Relaxed surfaces of Ba2Tc3O8 (Cmmm)

Miller indices refer to the conventional cell with roughly a = 20.4 Å, b = 4.1 Å, c = 4.0 Å. A slab's termination, or an adsorbate's site, needn't be the most stable one. Unless it was free, the lattice is the bulk crystal's, which may come from another functional.

A (110) slab (12 Ba, 48 O and 18 Tc atoms, net moment 1.1 μB), relaxed in r2SCAN with the first 28 atoms held:
78
Lattice="7.8813 0 0 3.9407 10.2134 0 0 0 27.918" pbc="T T F"
Ba 1.97 3.031 11.939
Ba 5.911 3.031 11.939
O 3.941 1.016 12.279
O 7.881 1.016 12.279
Ba 5.911 9.214 12.62
Ba 9.852 9.214 12.62
O 3.941 7.243 12.952
O 7.881 7.243 12.952
O 5.911 5.237 13.637
O 9.852 5.237 13.637
Tc 3.941 5.339 13.653
Tc 7.881 5.339 13.653
O 3.941 3.348 13.963
O 7.881 3.348 13.963
O 1.97 1.354 14.299
Tc 3.941 1.354 14.299
O 5.911 1.354 14.299
Tc 7.881 1.354 14.299
O 3.941 9.574 14.635
O 7.881 9.574 14.635
Tc 3.941 7.583 14.945
Tc 7.881 7.583 14.945
O 5.911 7.685 14.961
O 9.852 7.685 14.961
O 3.941 5.679 15.646
O 7.881 5.679 15.646
Ba 1.97 3.708 15.979
Ba 5.911 3.708 15.979
Ba 5.921 2.105 8.028
O 4.066 0.213 8.315
O 7.751 0.192 8.311
Ba 5.918 8.635 8.633
Ba 9.841 8.467 8.684
O 3.931 6.552 8.899
O 7.877 6.58 8.892
O 5.884 4.518 9.3
O 1.992 4.585 9.449
Tc 7.904 4.661 9.472
Tc 3.903 4.685 9.628
O 7.828 2.648 9.826
O 3.986 2.68 9.845
O 1.969 0.62 10.234
Tc 3.916 0.669 10.189
Tc 7.903 0.68 10.177
O 5.91 0.672 10.276
O 3.947 8.856 10.582
O 7.874 8.863 10.572
Tc 3.952 6.871 10.844
Tc 7.87 6.825 10.85
O 5.913 6.963 10.872
O 9.85 6.967 10.9
O 3.969 4.96 11.559
O 7.872 4.99 11.666
O 3.988 1.72 16.337
O 7.833 1.716 16.337
Ba 5.912 9.847 16.695
Ba 9.85 9.864 16.701
O 3.928 7.904 17.035
O 7.892 7.914 17.038
O 5.908 5.895 17.717
O 9.852 5.947 17.688
Tc 3.883 5.999 17.785
Tc 7.934 6.003 17.768
O 3.977 3.998 18.102
O 7.844 3.997 18.095
Tc 3.921 1.96 18.231
Tc 7.9 1.963 18.228
O 1.97 1.992 18.28
O 5.911 2.086 18.479
O 3.947 0.044 18.626
O 7.874 0.043 18.624
Tc 3.938 8.264 18.946
Tc 7.883 8.258 18.95
O 5.911 8.364 19.089
O 9.851 8.356 19.094
O 3.98 6.426 19.686
O 7.841 6.427 19.684
Ba 5.918 4.653 19.914

A (110) slab (12 Ba, 48 O and 18 Tc atoms), relaxed in r2SCAN with the first 30 atoms held:
78
Lattice="7.8813 0 0 3.9407 10.2134 0 0 0 27.5779" pbc="T T F"
Ba 1.97 3.031 11.599
Ba 5.911 3.031 11.599
O 3.941 1.016 11.939
O 7.881 1.016 11.939
Ba 5.911 9.214 12.279
Ba 9.852 9.214 12.279
O 3.941 7.243 12.612
O 7.881 7.243 12.612
O 5.911 5.237 13.297
O 9.852 5.237 13.297
Tc 3.941 5.339 13.313
Tc 7.881 5.339 13.313
O 3.941 3.348 13.623
O 7.881 3.348 13.623
O 1.97 1.354 13.959
Tc 3.941 1.354 13.959
O 5.911 1.354 13.959
Tc 7.881 1.354 13.959
O 3.941 9.574 14.295
O 7.881 9.574 14.295
Tc 3.941 7.583 14.605
Tc 7.881 7.583 14.605
O 5.911 7.685 14.621
O 9.852 7.685 14.621
O 3.941 5.679 15.306
O 7.881 5.679 15.306
Ba 1.97 3.708 15.639
Ba 5.911 3.708 15.639
O 3.941 1.693 15.979
O 7.881 1.693 15.979
O 3.941 0.193 8.089
O 7.881 0.193 8.089
Ba 5.911 8.564 8.33
Ba 9.852 8.564 8.33
O 3.941 6.53 8.58
O 7.881 6.53 8.58
O 1.97 4.579 9.165
O 5.911 4.579 9.165
Tc 3.941 4.653 9.31
Tc 7.881 4.653 9.31
O 3.941 2.691 9.634
O 7.881 2.691 9.634
Tc 3.941 0.744 9.815
Tc 7.881 0.744 9.814
O 1.97 0.665 9.966
O 5.911 0.665 9.966
O 3.941 8.874 10.239
O 7.881 8.874 10.239
Tc 3.941 6.888 10.52
Tc 7.881 6.888 10.52
O 5.911 6.993 10.551
O 9.852 6.993 10.551
O 3.941 4.981 11.232
O 7.881 4.981 11.232
Ba 5.911 9.751 16.42
Ba 9.852 9.751 16.42
O 3.941 7.938 16.589
O 7.881 7.938 16.589
O 5.911 5.968 17.361
O 9.852 5.968 17.361
Tc 3.941 6.12 17.384
Tc 7.881 6.12 17.384
O 3.941 4.027 17.816
O 7.881 4.027 17.816
Tc 3.941 1.893 17.893
Tc 7.881 1.893 17.893
O 1.97 2.078 18.096
O 5.911 2.078 18.096
O 3.941 0.064 18.392
O 7.881 0.064 18.392
Tc 3.941 8.273 18.875
Tc 7.881 8.273 18.875
O 5.911 8.34 18.953
O 9.852 8.34 18.953
O 3.941 6.307 19.381
O 7.881 6.307 19.381
Ba 1.97 4.602 19.495
Ba 5.911 4.602 19.495

A (110) slab (12 Ba, 48 O and 18 Tc atoms, net moment 0.5 μB), relaxed in r2SCAN with the first 28 atoms held:
78
Lattice="7.8813 0 0 0 10.3564 0 0 0 27.7507" pbc="T T F"
O 0 7.438 11.884
O 3.941 7.438 11.884
Tc 0 9.405 12.352
O 1.97 9.405 12.352
Tc 3.941 9.405 12.352
O 5.911 9.405 12.352
O 0 1.015 12.82
O 3.941 1.015 12.82
O 1.97 2.881 13.256
O 5.911 2.881 13.256
Tc 0 2.969 13.311
Tc 3.941 2.969 13.311
O 0 4.996 13.408
O 3.941 4.996 13.408
Ba 1.97 6.94 13.871
Ba 5.911 6.94 13.871
O 0 8.929 14.343
O 3.941 8.929 14.343
Ba 1.97 0.56 14.816
Ba 5.911 0.56 14.816
O 0 2.505 15.279
O 3.941 2.505 15.279
Tc 0 4.532 15.376
Tc 3.941 4.532 15.376
O 1.97 4.619 15.431
O 5.911 4.619 15.431
O 0 6.486 15.867
O 3.941 6.486 15.867
O 3.941 9.19 7.476
O 0 2.194 8.428
Tc 3.941 0.175 8.533
O 1.894 0.17 8.57
O 5.988 0.17 8.57
Tc 0 0.425 8.704
O 3.941 2.014 8.7
O 1.985 4.039 9.006
O 5.897 4.039 9.006
Tc 0 4.131 9.079
Tc 3.941 4.073 9.084
O 3.941 6.01 9.423
O 0 6.075 9.438
Ba 1.993 7.804 9.821
Ba 5.889 7.804 9.821
O 0 9.673 10.252
O 3.941 9.881 10.314
Ba 1.987 1.735 10.877
Ba 5.895 1.735 10.877
O 0 3.429 11.335
O 3.941 3.432 11.346
Tc 0 5.444 11.325
Tc 3.941 5.433 11.318
O 1.972 5.539 11.391
O 5.909 5.539 11.391
Tc 0 8.424 16.366
Tc 3.941 8.441 16.36
O 1.97 8.453 16.358
O 5.912 8.453 16.358
O 3.941 0.05 16.823
O 0 0.064 16.79
O 1.974 1.904 17.266
O 5.908 1.904 17.266
Tc 0 2.009 17.294
Tc 3.941 2.003 17.35
O 3.941 4.028 17.439
O 0 4.084 17.405
Ba 2.008 6.035 17.936
Ba 5.874 6.035 17.936
O 0 8.002 18.288
O 3.941 8.048 18.262
Ba 2.003 9.935 18.716
Ba 5.878 9.935 18.716
O 0 1.318 19.237
O 3.941 1.5 19.266
Tc 3.941 3.568 19.314
Tc 0 3.198 19.363
O 1.831 3.634 19.579
O 6.051 3.634 19.579
O 3.941 5.305 19.834

A (100) slab (8 Ba, 32 O and 12 Tc atoms), relaxed in r2SCAN with the first 20 atoms held:
52
Lattice="5.6836 0 0 -0.2192 5.6794 0 0 0 33.924" pbc="T T F"
Tc 5.668 0.015 13.936
O 4.211 1.417 13.93
Tc 2.717 2.855 13.936
O 1.26 4.257 13.93
O 1.374 1.412 14.034
O 4.106 4.252 14.034
Ba -0.108 2.838 15.929
Ba 2.624 5.678 15.929
O 2.734 2.838 15.951
O -0.218 5.678 15.951
Tc 0 0 17.973
O 1.366 1.42 17.973
O 4.208 1.42 17.973
Tc 2.732 2.84 17.973
O 1.256 4.26 17.973
O 4.098 4.26 17.973
Ba 2.84 0.002 20.016
O 5.682 0.001 19.994
O 2.731 2.841 19.994
Ba 5.572 2.841 20.016
O 0.151 2.589 7.905
O 2.883 5.429 7.905
Tc 4.482 1.156 8.004
O 2.978 2.603 7.952
Tc 1.531 3.996 8.004
O 0.027 5.443 7.952
Ba 1.628 1.168 9.857
O 4.454 1.183 9.924
O 1.503 4.023 9.924
Ba 4.36 4.007 9.857
O 0.144 2.596 11.84
O 2.876 5.436 11.84
O 2.989 2.593 11.949
O 0.037 5.433 11.949
Tc 4.487 1.152 11.956
Tc 1.535 3.991 11.956
O 1.353 1.432 21.922
O 4.086 4.272 21.922
O 4.202 1.426 21.996
Tc 2.745 2.827 22.005
O 1.25 4.266 21.996
Tc -0.206 5.667 22.005
O 5.419 0.255 24.022
Tc 3.924 1.693 24.023
O 2.468 3.094 24.022
Tc 0.973 4.532 24.023
O 2.582 0.25 24.123
O 5.314 3.09 24.123
Ba 1.101 1.675 25.882
Ba 3.833 4.515 25.882
O 3.948 1.67 25.998
O 0.997 4.51 25.998

A (510) slab (16 Ba, 64 O and 24 Tc atoms), relaxed in r2SCAN:
104
Lattice="7.8813 0 0 3.9407 14.1095 0 0 0 27.4958" pbc="T T F"
O 3.941 13.151 7.828
O 7.881 12.966 8.033
O 3.941 9.844 8.11
O 7.881 6.958 8.232
O 7.881 9.819 8.154
O 1.84 2.736 8.808
O 6.042 2.736 8.808
Tc 3.941 2.246 9.018
Tc 7.881 2.244 9.116
Ba 5.975 11.372 9.139
Ba 9.788 11.372 9.139
Tc 7.881 0.007 9.251
Tc 3.941 0.072 9.331
Tc 7.881 8.427 9.267
O 5.856 8.447 9.399
O 9.906 8.447 9.399
Tc 3.941 8.684 9.442
Ba 1.941 5.567 9.468
Ba 5.94 5.567 9.468
O 5.875 14.077 9.471
O 9.888 14.077 9.471
O 3.941 4.334 10.71
O 7.881 4.381 10.705
O 3.941 7.057 10.719
O 3.941 12.818 10.805
O 3.941 1.718 10.89
O 7.881 1.736 10.925
O 7.881 7.179 10.89
O 3.941 9.902 10.922
O 7.881 10.015 10.873
O 7.881 12.857 10.898
O 1.972 5.782 12.136
O 5.909 5.782 12.136
Tc 3.941 5.666 12.181
Tc 7.881 5.692 12.198
Ba 1.973 0.218 12.284
Ba 5.908 0.218 12.284
Tc 3.941 3.144 12.317
Tc 7.881 3.158 12.326
Ba 5.929 8.578 12.32
Ba 9.834 8.578 12.32
O 5.909 11.445 12.3
Tc 7.881 11.422 12.28
O 9.854 11.445 12.3
Tc 3.941 11.463 12.324
O 1.965 3.054 12.366
O 5.916 3.054 12.366
O 3.941 1.651 13.715
O 7.881 1.684 13.725
O 3.941 7.175 13.651
O 7.881 7.173 13.668
O 3.941 12.897 13.704
O 3.941 4.528 13.845
O 7.881 4.53 13.828
O 7.881 10.018 13.771
O 3.941 10.051 13.78
O 7.881 12.915 13.791
O 5.916 8.648 15.13
O 9.846 8.648 15.13
Tc 3.941 0.239 15.172
O 1.973 0.257 15.196
O 5.909 0.257 15.196
Tc 7.881 0.28 15.215
Ba 1.953 3.125 15.176
Ba 5.929 3.125 15.176
Tc 7.881 8.545 15.17
Tc 3.941 8.558 15.179
Ba 5.908 11.485 15.212
Ba 9.855 11.485 15.212
Tc 3.941 6.036 15.314
Tc 7.881 6.01 15.298
O 1.972 5.921 15.36
O 5.909 5.921 15.36
O 7.881 1.688 16.623
O 3.941 1.8 16.574
O 7.881 4.523 16.605
O 3.941 9.984 16.605
O 7.881 9.966 16.57
O 3.941 12.955 16.598
O 7.881 12.994 16.691
O 3.941 4.645 16.777
O 7.881 7.321 16.791
O 3.941 7.369 16.786
Ba 1.941 6.135 18.028
Ba 5.94 6.135 18.028
O 5.947 11.735 18.025
O 9.816 11.735 18.025
Tc 3.941 3.018 18.054
O 2.025 3.256 18.097
O 5.856 3.256 18.097
Tc 7.881 3.276 18.229
Tc 3.941 11.63 18.164
Tc 7.881 11.695 18.245
Ba 1.907 0.331 18.357
Ba 5.975 0.331 18.357
Tc 7.881 9.459 18.379
Tc 3.941 9.456 18.478
O 6.042 8.966 18.688
O 9.721 8.966 18.688
O 7.881 1.884 19.341
O 7.881 4.745 19.263
O 3.941 1.858 19.386
O 3.941 12.846 19.463
O 7.881 12.661 19.668

A (110) slab (24 Ba, 96 O and 36 Tc atoms), relaxed in r2SCAN with the first 56 atoms held:
156
Lattice="10.3564 0 0 0 15.7626 0 0 0 27.7507" pbc="T T F"
O 7.438 0 11.884
O 7.438 3.941 11.884
O 7.438 7.881 11.884
O 7.438 11.822 11.884
Tc 9.405 0 12.352
O 9.405 1.97 12.352
Tc 9.405 3.941 12.352
O 9.405 5.911 12.352
Tc 9.405 7.881 12.352
O 9.405 9.852 12.352
Tc 9.405 11.822 12.352
O 9.405 13.792 12.352
O 1.015 0 12.82
O 1.015 3.941 12.82
O 1.015 7.881 12.82
O 1.015 11.822 12.82
Tc 2.969 0 13.311
O 2.881 1.97 13.256
Tc 2.969 3.941 13.311
O 2.881 5.911 13.256
Tc 2.969 7.881 13.311
O 2.881 9.852 13.256
Tc 2.969 11.822 13.311
O 2.881 13.792 13.256
O 4.996 0 13.408
O 4.996 3.941 13.408
O 4.996 7.881 13.408
O 4.996 11.822 13.408
Ba 6.94 1.97 13.871
Ba 6.94 5.911 13.871
Ba 6.94 9.852 13.871
Ba 6.94 13.792 13.871
O 8.929 0 14.343
O 8.929 3.941 14.343
O 8.929 7.881 14.343
O 8.929 11.822 14.343
Ba 0.56 1.97 14.816
Ba 0.56 5.911 14.816
Ba 0.56 9.852 14.816
Ba 0.56 13.792 14.816
O 2.505 0 15.279
O 2.505 3.941 15.279
O 2.505 7.881 15.279
O 2.505 11.822 15.279
Tc 4.532 0 15.376
O 4.619 1.97 15.431
Tc 4.532 3.941 15.376
O 4.619 5.911 15.431
Tc 4.532 7.881 15.376
O 4.619 9.852 15.431
Tc 4.532 11.822 15.376
O 4.619 13.792 15.431
O 6.486 0 15.867
O 6.486 3.941 15.867
O 6.486 7.881 15.867
O 6.486 11.822 15.867
O 9.231 11.907 7.419
O 9.243 15.756 7.381
O 10.319 5.937 8.344
O 0.031 2.062 8.436
O 0.096 9.819 8.499
Tc 0.146 15.702 8.53
Tc 0.291 3.92 8.598
Tc 0.29 7.815 8.607
Tc 0.155 11.741 8.553
O 1.961 0.075 8.675
O 2.098 4.079 8.724
O 2.105 7.869 8.745
O 1.989 11.795 8.698
O 0.166 13.819 8.655
O 4.003 1.998 9.011
O 4.098 5.951 9.01
O 4.033 9.849 9.006
O 3.969 13.813 8.998
Tc 4.068 0.023 9.088
Tc 4.124 3.966 9.112
Tc 4.134 7.898 9.108
Tc 4.07 11.84 9.082
O 6.012 -0.001 9.425
O 6.065 3.931 9.441
O 6.066 7.901 9.44
O 6.018 11.837 9.427
Ba 7.752 13.785 9.745
Ba 7.763 1.942 9.853
Ba 7.764 5.903 9.913
Ba 7.765 9.88 9.857
O 9.849 0.072 10.286
O 9.782 3.987 10.283
O 9.769 7.854 10.278
O 9.846 11.787 10.303
Ba 1.728 1.969 10.841
Ba 1.747 9.847 10.844
Ba 1.738 13.784 10.847
Ba 1.746 5.912 10.863
O 3.415 0.006 11.338
O 3.422 3.944 11.347
Tc 5.433 3.937 11.343
Tc 5.435 7.889 11.344
O 3.421 11.82 11.342
Tc 5.426 11.831 11.329
Tc 5.423 15.759 11.332
O 5.531 1.969 11.406
O 5.539 5.914 11.416
O 3.425 7.88 11.354
O 5.536 9.86 11.406
O 5.528 13.794 11.389
O 8.45 1.972 16.36
Tc 8.429 3.955 16.363
O 8.454 5.915 16.363
Tc 8.445 7.88 16.362
O 8.487 9.853 16.363
Tc 8.45 11.827 16.365
O 8.46 13.791 16.362
Tc 8.428 15.752 16.361
O 0.065 3.946 16.825
O 0.065 7.859 16.81
O 0.082 11.816 16.833
O 0.066 15.752 16.824
Tc 2.047 0.011 17.307
O 1.924 1.966 17.306
Tc 2.041 3.92 17.311
O 1.988 5.853 17.299
Tc 2.01 7.762 17.26
Tc 2.049 11.928 17.309
O 2.014 13.835 17.285
O 4.097 0.036 17.402
O 4.096 3.916 17.408
O 4.034 7.889 17.386
O 4.069 11.827 17.431
O 2.004 9.81 17.542
Ba 6.024 1.976 17.775
Ba 5.917 5.983 17.929
Ba 6.158 9.873 17.864
Ba 5.916 13.76 17.953
O 7.996 0.005 18.281
O 8 3.952 18.284
O 8.045 7.888 18.283
O 8.043 11.825 18.283
Ba 9.859 1.974 18.678
Ba 9.894 5.921 18.717
Ba 9.883 13.804 18.712
Ba 10.007 9.87 18.783
Tc 3.202 8.795 19.14
O 1.495 7.838 19.205
O 1.488 12.036 19.234
O 1.397 0.033 19.266
O 1.397 3.914 19.275
Tc 3.292 11.344 19.412
Tc 3.251 0.259 19.474
Tc 3.265 3.803 19.464
O 3.851 2.03 19.799
O 4.723 8.381 19.881
O 4.291 5.083 19.98
O 4.803 11.947 19.988
O 4.307 14.791 20.031
O 2.512 10.021 20.492
